Relaxed crystal structures

IrSb2C3O3F13 (P-1), relaxed in r2SCAN+rVV10:
{"group": "P-1", "cell": {"a": 8.287, "b": 8.531, "c": 10.123, "alpha": 70.13, "beta": 79.44, "gamma": 89.51}, "sites": [["Ir", "2i", 0.215, 0.2002, 0.2971], ["Sb", "2i", 0.3233, 0.7038, 0.8354], ["Sb", "2i", 0.3235, 0.7505, 0.3617], ["C", "2i", 0.1078, 0.3985, 0.2445], ["C", "2i", 0.1945, 0.2053, 0.495], ["C", "2i", 0.2291, 0.1863, 0.1035], ["O", "2i", 0.0447, 0.5194, 0.213], ["O", "2i", 0.184, 0.2125, 0.6045], ["O", "2i", 0.2284, 0.1761, -0.0037], ["F", "2i", 0.0167, 0.0594, 0.3537], ["F", "2i", 0.1009, 0.7278, 0.9049], ["F", "2i", 0.1373, 0.7218, 0.5079], ["F", "2i", 0.1884, 0.8351, 0.2258], ["F", "2i", 0.2742, 0.5492, 0.753], ["F", "2i", 0.2915, 0.5279, 0.3728], ["F", "2i", 0.332, 0.5195, 1.003], ["F", "2i", 0.3289, 0.8864, 0.6667], ["F", "2i", 0.3451, 0.9883, 0.3573], ["F", "2i", 0.4151, 0.8395, 0.9178], ["F", "2i", 0.4413, 0.3286, 0.242], ["F", "2i", 0.4663, 0.7027, 0.4916], ["F", "2i", 0.4947, 0.2018, 0.7876]]}

IrMoSb4C6O6F26 (P1), relaxed in r2SCAN+rVV10:
{"group": "P1", "cell": {"a": 8.307, "b": 8.605, "c": 9.48, "alpha": 72.98, "beta": 81.55, "gamma": 88.63}, "sites": [["Mo", "1a", 0.2077, 0.1673, 0.2905], ["Ir", "1a", 0.7844, 0.8188, 0.7131], ["Sb", "1a", 0.3343, 0.7421, 0.8559], ["Sb", "1a", 0.6619, 0.2581, 0.1416], ["Sb", "1a", 0.3237, 0.7252, 0.3628], ["Sb", "1a", 0.6798, 0.2662, 0.6375], ["C", "1a", 0.0938, 0.3922, 0.2237], ["C", "1a", 0.8948, 0.6249, 0.7733], ["C", "1a", 0.1975, 0.1957, 0.5085], ["C", "1a", 0.7945, 0.7953, 0.509], ["C", "1a", 0.213, 0.143, 0.0735], ["C", "1a", 0.7827, 0.8487, 0.913], ["O", "1a", 0.0267, 0.5093, 0.1895], ["O", "1a", 0.961, 0.5078, 0.8123], ["O", "1a", 0.1887, 0.2194, 0.6198], ["O", "1a", 0.8043, 0.7825, 0.3939], ["O", "1a", 0.2032, 0.1346, 0.9589], ["O", "1a", 0.7908, 0.8596, 0.0265], ["F", "1a", 0.0096, 0.0625, 0.3425], ["F", "1a", 0.9795, 0.9517, 0.6472], ["F", "1a", 0.1171, 0.784, 0.9217], ["F", "1a", 0.8808, 0.2244, 0.0761], ["F", "1a", 0.1371, 0.7179, 0.5055], ["F", "1a", 0.8622, 0.2775, 0.4909], ["F", "1a", 0.1914, 0.8083, 0.2132], ["F", "1a", 0.8107, 0.1813, 0.7877], ["F", "1a", 0.2757, 0.5697, 0.7904], ["F", "1a", 0.7099, 0.4329, 0.2084], ["F", "1a", 0.2871, 0.5087, 0.37], ["F", "1a", 0.7201, 0.4833, 0.6296], ["F", "1a", 0.3582, 0.5895, 0.0394], ["F", "1a", 0.6319, 0.409, 0.9599], ["F", "1a", 0.3303, 0.8943, 0.6689], ["F", "1a", 0.6685, 0.1072, 0.329], ["F", "1a", 0.3442, 0.9613, 0.3574], ["F", "1a", 0.6555, 0.0289, 0.6434], ["F", "1a", 0.4374, 0.8975, 0.9178], ["F", "1a", 0.5701, 0.0962, 0.0807], ["F", "1a", 0.4233, 0.2884, 0.2254], ["F", "1a", 0.5642, 0.6955, 0.775], ["F", "1a", 0.4592, 0.6782, 0.5102], ["F", "1a", 0.5417, 0.3143, 0.4922], ["F", "1a", 0.4962, 0.2373, 0.7819], ["F", "1a", 0.509, 0.7567, 0.2197]]}

IrOsSb4C6O6F26 (P1), relaxed in r2SCAN+rVV10:
{"group": "P1", "cell": {"a": 8.311, "b": 8.539, "c": 10.029, "alpha": 70.72, "beta": 79.9, "gamma": 89.51}, "sites": [["Os", "1a", 0.2142, 0.1958, 0.2957], ["Ir", "1a", 0.7828, 0.7984, 0.7033], ["Sb", "1a", 0.3233, 0.7075, 0.8374], ["Sb", "1a", 0.6767, 0.2941, 0.1619], ["Sb", "1a", 0.3288, 0.7495, 0.3592], ["Sb", "1a", 0.6755, 0.2475, 0.6383], ["C", "1a", 0.1038, 0.4017, 0.245], ["C", "1a", 0.891, 0.6014, 0.756], ["C", "1a", 0.1938, 0.2054, 0.4951], ["C", "1a", 0.802, 0.7902, 0.5049], ["C", "1a", 0.229, 0.1805, 0.099], ["C", "1a", 0.7722, 0.8153, 0.8973], ["O", "1a", 0.0397, 0.5218, 0.2174], ["O", "1a", 0.9559, 0.4819, 0.7872], ["O", "1a", 0.1812, 0.2168, 0.6049], ["O", "1a", 0.8163, 0.7836, 0.3939], ["O", "1a", 0.2277, 0.1724, 0.9897], ["O", "1a", 0.775, 0.8257, 0.0052], ["F", "1a", 0.0178, 0.0632, 0.3506], ["F", "1a", 0.9803, 0.9381, 0.6442], ["F", "1a", 0.1024, 0.7339, 0.9064], ["F", "1a", 0.8992, 0.2741, 0.0937], ["F", "1a", 0.142, 0.7239, 0.5031], ["F", "1a", 0.8588, 0.2737, 0.4911], ["F", "1a", 0.1941, 0.8324, 0.2215], ["F", "1a", 0.8117, 0.1642, 0.7746], ["F", "1a", 0.2729, 0.5526, 0.7543], ["F", "1a", 0.7209, 0.449, 0.2471], ["F", "1a", 0.301, 0.5284, 0.3677], ["F", "1a", 0.7082, 0.4699, 0.6268], ["F", "1a", 0.3316, 0.5264, 0.0066], ["F", "1a", 0.6641, 0.477, 0.9954], ["F", "1a", 0.3279, 0.8875, 0.6678], ["F", "1a", 0.6748, 0.1128, 0.3303], ["F", "1a", 0.3466, 0.9883, 0.3554], ["F", "1a", 0.6533, 0.0096, 0.6428], ["F", "1a", 0.4179, 0.8439, 0.9191], ["F", "1a", 0.59, 0.1567, 0.0773], ["F", "1a", 0.4391, 0.318, 0.2422], ["F", "1a", 0.5572, 0.6719, 0.7599], ["F", "1a", 0.469, 0.7047, 0.4925], ["F", "1a", 0.532, 0.2936, 0.5078], ["F", "1a", 0.4962, 0.2028, 0.788], ["F", "1a", 0.5112, 0.799, 0.2118]]}

FeIrSb4C6O6F26 (P1), relaxed in r2SCAN+rVV10:
{"group": "P1", "cell": {"a": 8.248, "b": 8.522, "c": 10.231, "alpha": 69.73, "beta": 78.81, "gamma": 89.23}, "sites": [["Fe", "1a", 0.213, 0.1846, 0.3059], ["Ir", "1a", 0.7853, 0.7982, 0.7018], ["Sb", "1a", 0.3199, 0.7021, 0.8351], ["Sb", "1a", 0.6739, 0.3039, 0.1665], ["Sb", "1a", 0.3301, 0.7506, 0.3617], ["Sb", "1a", 0.6786, 0.2495, 0.6374], ["C", "1a", 0.0962, 0.4321, 0.2415], ["C", "1a", 0.8907, 0.5979, 0.7569], ["C", "1a", 0.1979, 0.2067, 0.5216], ["C", "1a", 0.8069, 0.7925, 0.5059], ["C", "1a", 0.2285, 0.1804, 0.0837], ["C", "1a", 0.7702, 0.8149, 0.8926], ["O", "1a", 0.0323, 0.5522, 0.2131], ["O", "1a", 0.952, 0.4754, 0.7906], ["O", "1a", 0.1813, 0.221, 0.6278], ["O", "1a", 0.8194, 0.7874, 0.3967], ["O", "1a", 0.2146, 0.1699, 0.9806], ["O", "1a", 0.7699, 0.8278, -0.0022], ["F", "1a", 0.0205, 0.0719, 0.3513], ["F", "1a", 0.9861, 0.9384, 0.6416], ["F", "1a", 0.0954, 0.7285, 0.902], ["F", "1a", 0.9038, 0.2974, 0.1018], ["F", "1a", 0.1401, 0.7166, 0.5071], ["F", "1a", 0.8636, 0.2831, 0.4877], ["F", "1a", 0.1935, 0.8351, 0.228], ["F", "1a", 0.8188, 0.1633, 0.7673], ["F", "1a", 0.2727, 0.5483, 0.753], ["F", "1a", 0.7056, 0.4608, 0.2505], ["F", "1a", 0.302, 0.5289, 0.3678], ["F", "1a", 0.71, 0.4717, 0.6279], ["F", "1a", 0.3229, 0.5168, 0.003], ["F", "1a", 0.6618, 0.4882, 0.9997], ["F", "1a", 0.3296, 0.8859, 0.6666], ["F", "1a", 0.6731, 0.1207, 0.3341], ["F", "1a", 0.3445, 0.9886, 0.3574], ["F", "1a", 0.6568, 0.0122, 0.6401], ["F", "1a", 0.4099, 0.8373, 0.9171], ["F", "1a", 0.6106, 0.1626, 0.0777], ["F", "1a", 0.4307, 0.312, 0.2372], ["F", "1a", 0.5575, 0.6692, 0.7594], ["F", "1a", 0.4703, 0.7001, 0.4921], ["F", "1a", 0.5311, 0.2983, 0.5132], ["F", "1a", 0.499, 0.1975, 0.7904], ["F", "1a", 0.5144, 0.8049, 0.2131]]}

CrIrSb4C6O6F26 (P1), relaxed in r2SCAN+rVV10:
{"group": "P1", "cell": {"a": 8.271, "b": 8.5, "c": 10.156, "alpha": 70.03, "beta": 79.08, "gamma": 89.51}, "sites": [["Cr", "1a", 0.2218, 0.1896, 0.3004], ["Ir", "1a", 0.7849, 0.799, 0.7031], ["Sb", "1a", 0.3213, 0.7004, 0.8358], ["Sb", "1a", 0.6767, 0.3004, 0.1657], ["Sb", "1a", 0.3266, 0.7511, 0.3608], ["Sb", "1a", 0.6773, 0.2504, 0.6379], ["C", "1a", 0.1031, 0.4146, 0.2434], ["C", "1a", 0.8914, 0.5995, 0.7561], ["C", "1a", 0.1989, 0.2034, 0.5091], ["C", "1a", 0.8078, 0.796, 0.505], ["C", "1a", 0.2296, 0.179, 0.0932], ["C", "1a", 0.7702, 0.8136, 0.896], ["O", "1a", 0.0379, 0.5336, 0.2154], ["O", "1a", 0.9537, 0.4777, 0.7881], ["O", "1a", 0.1828, 0.2149, 0.617], ["O", "1a", 0.8213, 0.7919, 0.3945], ["O", "1a", 0.2196, 0.1678, 0.9887], ["O", "1a", 0.7716, 0.8259, 0.002], ["F", "1a", 0.0304, 0.0727, 0.351], ["F", "1a", 0.9843, 0.94, 0.646], ["F", "1a", 0.0977, 0.7241, 0.9049], ["F", "1a", 0.9038, 0.2888, 0.0983], ["F", "1a", 0.1397, 0.7202, 0.5079], ["F", "1a", 0.8627, 0.2804, 0.4898], ["F", "1a", 0.1888, 0.8308, 0.2272], ["F", "1a", 0.8146, 0.1661, 0.7712], ["F", "1a", 0.2744, 0.5464, 0.7521], ["F", "1a", 0.7149, 0.4578, 0.249], ["F", "1a", 0.2983, 0.5273, 0.3711], ["F", "1a", 0.7095, 0.4742, 0.6256], ["F", "1a", 0.3265, 0.5144, 0.0035], ["F", "1a", 0.6647, 0.4848, 0.9985], ["F", "1a", 0.3284, 0.8849, 0.6678], ["F", "1a", 0.6749, 0.1174, 0.3339], ["F", "1a", 0.3439, 0.9918, 0.353], ["F", "1a", 0.6547, 0.0115, 0.6433], ["F", "1a", 0.4112, 0.8357, 0.9194], ["F", "1a", 0.6037, 0.1598, 0.0787], ["F", "1a", 0.4365, 0.3159, 0.2389], ["F", "1a", 0.5578, 0.6694, 0.7589], ["F", "1a", 0.4695, 0.706, 0.4896], ["F", "1a", 0.532, 0.297, 0.5111], ["F", "1a", 0.4966, 0.2018, 0.7894], ["F", "1a", 0.5083, 0.8028, 0.2103]]}

CoIrSb4C6O6F26 (P1), relaxed in r2SCAN+rVV10:
{"group": "P1", "cell": {"a": 8.258, "b": 8.445, "c": 10.081, "alpha": 70.82, "beta": 79.31, "gamma": 90.02}, "sites": [["Co", "1a", 0.2295, 0.1967, 0.295], ["Ir", "1a", 0.7829, 0.8, 0.7043], ["Sb", "1a", 0.3202, 0.6991, 0.8388], ["Sb", "1a", 0.6769, 0.2965, 0.1636], ["Sb", "1a", 0.3237, 0.756, 0.3613], ["Sb", "1a", 0.6748, 0.2514, 0.6371], ["C", "1a", 0.121, 0.3875, 0.2469], ["C", "1a", 0.8906, 0.6016, 0.7554], ["C", "1a", 0.2056, 0.2032, 0.4849], ["C", "1a", 0.807, 0.7971, 0.5046], ["C", "1a", 0.2381, 0.1799, 0.111], ["C", "1a", 0.7691, 0.8157, 0.8982], ["O", "1a", 0.0491, 0.5021, 0.2208], ["O", "1a", 0.9533, 0.48, 0.786], ["O", "1a", 0.1889, 0.2087, 0.5956], ["O", "1a", 0.823, 0.7951, 0.3926], ["O", "1a", 0.2301, 0.1642, 1.0067], ["O", "1a", 0.772, 0.8285, 0.0047], ["F", "1a", 0.0388, 0.0761, 0.3452], ["F", "1a", 0.9813, 0.944, 0.6473], ["F", "1a", 0.0968, 0.7201, 0.9111], ["F", "1a", 0.9012, 0.2786, 0.0921], ["F", "1a", 0.1378, 0.7279, 0.509], ["F", "1a", 0.8626, 0.2756, 0.492], ["F", "1a", 0.1853, 0.8284, 0.2271], ["F", "1a", 0.8078, 0.1705, 0.7746], ["F", "1a", 0.2724, 0.5456, 0.7519], ["F", "1a", 0.7233, 0.454, 0.2473], ["F", "1a", 0.2947, 0.529, 0.3758], ["F", "1a", 0.7088, 0.4777, 0.6213], ["F", "1a", 0.3281, 0.512, 0.0045], ["F", "1a", 0.6647, 0.4815, 0.998], ["F", "1a", 0.3246, 0.885, 0.6735], ["F", "1a", 0.676, 0.1134, 0.3307], ["F", "1a", 0.3452, 0.9987, 0.3505], ["F", "1a", 0.6503, 0.0102, 0.6455], ["F", "1a", 0.4125, 0.8342, 0.9244], ["F", "1a", 0.5907, 0.1576, 0.0782], ["F", "1a", 0.438, 0.3196, 0.2421], ["F", "1a", 0.556, 0.6683, 0.7599], ["F", "1a", 0.4681, 0.716, 0.4897], ["F", "1a", 0.5329, 0.295, 0.5066], ["F", "1a", 0.4907, 0.2086, 0.7855], ["F", "1a", 0.5054, 0.802, 0.2107]]}

IrWSb4C6O6F26 (P1), relaxed in r2SCAN+rVV10:
{"group": "P1", "cell": {"a": 8.316, "b": 8.617, "c": 9.465, "alpha": 72.95, "beta": 81.65, "gamma": 88.54}, "sites": [["W", "1a", 0.2063, 0.1694, 0.2898], ["Ir", "1a", 0.7837, 0.8195, 0.7137], ["Sb", "1a", 0.3339, 0.7436, 0.8562], ["Sb", "1a", 0.6618, 0.2579, 0.1411], ["Sb", "1a", 0.3235, 0.7261, 0.3625], ["Sb", "1a", 0.6791, 0.2665, 0.6377], ["C", "1a", 0.0935, 0.3916, 0.2242], ["C", "1a", 0.8941, 0.6257, 0.7743], ["C", "1a", 0.1969, 0.1961, 0.5053], ["C", "1a", 0.7936, 0.7956, 0.5094], ["C", "1a", 0.2127, 0.1458, 0.0752], ["C", "1a", 0.7825, 0.8497, 0.9137], ["O", "1a", 0.0264, 0.5091, 0.1903], ["O", "1a", 0.9603, 0.5087, 0.8136], ["O", "1a", 0.1887, 0.2197, 0.6171], ["O", "1a", 0.8037, 0.7826, 0.3943], ["O", "1a", 0.2044, 0.1378, 0.9596], ["O", "1a", 0.7909, 0.8608, 0.0272], ["F", "1a", 0.0088, 0.0616, 0.3428], ["F", "1a", 0.9784, 0.9519, 0.6475], ["F", "1a", 0.117, 0.7854, 0.9219], ["F", "1a", 0.88, 0.2237, 0.0758], ["F", "1a", 0.1376, 0.7194, 0.5051], ["F", "1a", 0.8609, 0.2774, 0.4909], ["F", "1a", 0.1913, 0.8091, 0.2127], ["F", "1a", 0.8099, 0.1814, 0.7884], ["F", "1a", 0.2755, 0.5717, 0.7902], ["F", "1a", 0.7087, 0.4324, 0.2085], ["F", "1a", 0.2891, 0.5099, 0.3698], ["F", "1a", 0.7195, 0.4833, 0.6299], ["F", "1a", 0.3581, 0.5909, 0.0399], ["F", "1a", 0.6303, 0.409, 0.9598], ["F", "1a", 0.33, 0.8956, 0.6688], ["F", "1a", 0.6673, 0.1074, 0.3292], ["F", "1a", 0.3421, 0.9641, 0.3565], ["F", "1a", 0.6549, 0.0295, 0.6436], ["F", "1a", 0.4369, 0.8984, 0.9184], ["F", "1a", 0.5686, 0.0968, 0.0809], ["F", "1a", 0.4216, 0.2884, 0.2263], ["F", "1a", 0.5638, 0.6966, 0.7757], ["F", "1a", 0.4592, 0.6818, 0.51], ["F", "1a", 0.5412, 0.3151, 0.4919], ["F", "1a", 0.4959, 0.2379, 0.782], ["F", "1a", 0.5087, 0.7595, 0.2196]]}

RuIrSb4C6O6F26 (P1), relaxed in r2SCAN+rVV10:
{"group": "P1", "cell": {"a": 8.3, "b": 8.521, "c": 10.078, "alpha": 70.5, "beta": 79.61, "gamma": 89.51}, "sites": [["Ru", "1a", 0.2172, 0.195, 0.2973], ["Ir", "1a", 0.7831, 0.7992, 0.7033], ["Sb", "1a", 0.3225, 0.7051, 0.8374], ["Sb", "1a", 0.6773, 0.298, 0.1634], ["Sb", "1a", 0.3277, 0.75, 0.3608], ["Sb", "1a", 0.6761, 0.2493, 0.638], ["C", "1a", 0.1057, 0.4038, 0.2446], ["C", "1a", 0.891, 0.6014, 0.7562], ["C", "1a", 0.1954, 0.2047, 0.4974], ["C", "1a", 0.8032, 0.7921, 0.5054], ["C", "1a", 0.2309, 0.1803, 0.1003], ["C", "1a", 0.7714, 0.816, 0.8966], ["O", "1a", 0.0409, 0.5232, 0.2166], ["O", "1a", 0.9552, 0.4812, 0.7876], ["O", "1a", 0.1825, 0.2153, 0.6066], ["O", "1a", 0.8176, 0.7868, 0.3945], ["O", "1a", 0.2279, 0.1713, 0.9924], ["O", "1a", 0.7736, 0.8272, 0.0037], ["F", "1a", 0.0186, 0.0696, 0.3502], ["F", "1a", 0.981, 0.9397, 0.644], ["F", "1a", 0.1007, 0.7306, 0.9063], ["F", "1a", 0.9011, 0.2797, 0.095], ["F", "1a", 0.141, 0.7234, 0.5058], ["F", "1a", 0.8605, 0.2769, 0.4909], ["F", "1a", 0.1914, 0.8332, 0.225], ["F", "1a", 0.8123, 0.1651, 0.7734], ["F", "1a", 0.2734, 0.5495, 0.755], ["F", "1a", 0.7219, 0.4535, 0.2476], ["F", "1a", 0.2967, 0.5282, 0.3695], ["F", "1a", 0.7089, 0.472, 0.6269], ["F", "1a", 0.3301, 0.523, 0.0064], ["F", "1a", 0.6653, 0.4816, 0.9968], ["F", "1a", 0.3279, 0.8859, 0.668], ["F", "1a", 0.6761, 0.1158, 0.3314], ["F", "1a", 0.348, 0.9874, 0.3569], ["F", "1a", 0.6535, 0.011, 0.6426], ["F", "1a", 0.4153, 0.8421, 0.919], ["F", "1a", 0.5938, 0.1595, 0.0785], ["F", "1a", 0.4405, 0.3208, 0.2421], ["F", "1a", 0.5572, 0.6711, 0.7603], ["F", "1a", 0.469, 0.7017, 0.4925], ["F", "1a", 0.5326, 0.2964, 0.5084], ["F", "1a", 0.4961, 0.2033, 0.788], ["F", "1a", 0.5093, 0.798, 0.212]]}

IrVSb4C6O6F26 (P1), relaxed in r2SCAN+rVV10:
{"group": "P1", "cell": {"a": 8.265, "b": 8.536, "c": 10.203, "alpha": 70, "beta": 79.14, "gamma": 89.46}, "sites": [["V", "1a", 0.2193, 0.1852, 0.3026], ["Ir", "1a", 0.7847, 0.7989, 0.7021], ["Sb", "1a", 0.3208, 0.702, 0.8356], ["Sb", "1a", 0.6759, 0.3054, 0.1646], ["Sb", "1a", 0.3321, 0.7505, 0.3615], ["Sb", "1a", 0.6777, 0.2496, 0.6374], ["C", "1a", 0.103, 0.4239, 0.2416], ["C", "1a", 0.8903, 0.5995, 0.7568], ["C", "1a", 0.1971, 0.2032, 0.5133], ["C", "1a", 0.8071, 0.7935, 0.5059], ["C", "1a", 0.2293, 0.1747, 0.0909], ["C", "1a", 0.7709, 0.8163, 0.8932], ["O", "1a", 0.0384, 0.5431, 0.2146], ["O", "1a", 0.9521, 0.4779, 0.7895], ["O", "1a", 0.1814, 0.2188, 0.6194], ["O", "1a", 0.8225, 0.7902, 0.3956], ["O", "1a", 0.2192, 0.1669, 0.9856], ["O", "1a", 0.7717, 0.8294, -0.0016], ["F", "1a", 0.0238, 0.0806, 0.3497], ["F", "1a", 0.9851, 0.9384, 0.6426], ["F", "1a", 0.0972, 0.7271, 0.9034], ["F", "1a", 0.9035, 0.296, 0.0983], ["F", "1a", 0.1434, 0.7192, 0.5063], ["F", "1a", 0.8619, 0.283, 0.4886], ["F", "1a", 0.1945, 0.833, 0.2283], ["F", "1a", 0.8169, 0.1646, 0.7686], ["F", "1a", 0.2732, 0.5497, 0.7516], ["F", "1a", 0.7111, 0.4606, 0.2498], ["F", "1a", 0.3061, 0.5293, 0.3682], ["F", "1a", 0.7081, 0.4717, 0.628], ["F", "1a", 0.3257, 0.5167, 0.0023], ["F", "1a", 0.6628, 0.4901, 0.9993], ["F", "1a", 0.3292, 0.8858, 0.6681], ["F", "1a", 0.6745, 0.1218, 0.3312], ["F", "1a", 0.3448, 0.9899, 0.3575], ["F", "1a", 0.6568, 0.012, 0.6403], ["F", "1a", 0.4114, 0.8362, 0.919], ["F", "1a", 0.6057, 0.166, 0.0764], ["F", "1a", 0.4338, 0.3156, 0.2384], ["F", "1a", 0.5575, 0.6703, 0.7593], ["F", "1a", 0.473, 0.705, 0.4916], ["F", "1a", 0.5315, 0.2969, 0.5117], ["F", "1a", 0.4981, 0.1977, 0.7892], ["F", "1a", 0.5149, 0.8072, 0.2128]]}
